Relaxed crystal structures

La2MnN3 (Immm), relaxed in r2SCAN:
{"group": "Immm", "cell": {"a": 3.91, "b": 3.624, "c": 12.909}, "sites": [["Mn", "2a", 0, 0, 0], ["N", "2b", 0.5, 0, 0], ["N", "4i", 0, 0, 0.1571], ["La", "4i", 0, 0, 0.3507]]}

LaMnN2 (C2), relaxed in r2SCAN:
{"group": "C2", "cell": {"a": 9.848, "b": 5.537, "c": 6.536, "beta": 90.26}, "sites": [["La", "2a", 0, 0, 0], ["La", "4c", 0.17, 0.5312, 0.3375], ["Mn", "2b", 0, 0.9617, 0.5], ["Mn", "4c", 0.2056, 0.5591, 0.8348], ["N", "4c", 0.0601, 0.7188, 0.717], ["N", "4c", 0.1664, 0.0556, 0.3701], ["N", "4c", 0.2196, 0.2579, 0.9625]]}

MnThN2 (P3121), relaxed in r2SCAN:
{"group": "P3_121", "cell": {"a": 5.438, "c": 6.718}, "sites": [["Mn", "3a", 0.3523, 0, "1/3"], ["Th", "3b", 0.3481, 0, "5/6"], ["N", "6c", 0.4614, 0.3633, 0.2175]]}

Mn2Th3N6 (I4/mmm), relaxed in r2SCAN:
{"group": "I4/mmm", "cell": {"a": 3.848, "c": 19.544}, "sites": [["Mn", "4e", 0, 0, 0.0935], ["Th", "2b", 0, 0, 0.5], ["Th", "4e", 0, 0, 0.3211], ["N", "8g", 0, 0.5, 0.0852], ["N", "4e", 0, 0, 0.2018]]}

La2MnN3 (Immm), relaxed in HSE06:
{"group": "Immm", "cell": {"a": 3.918, "b": 3.607, "c": 12.892}, "sites": [["Mn", "2a", 0, 0, 0], ["N", "2b", 0.5, 0, 0], ["N", "4i", 0, 0, 0.1573], ["La", "4i", 0, 0, 0.3502]]}
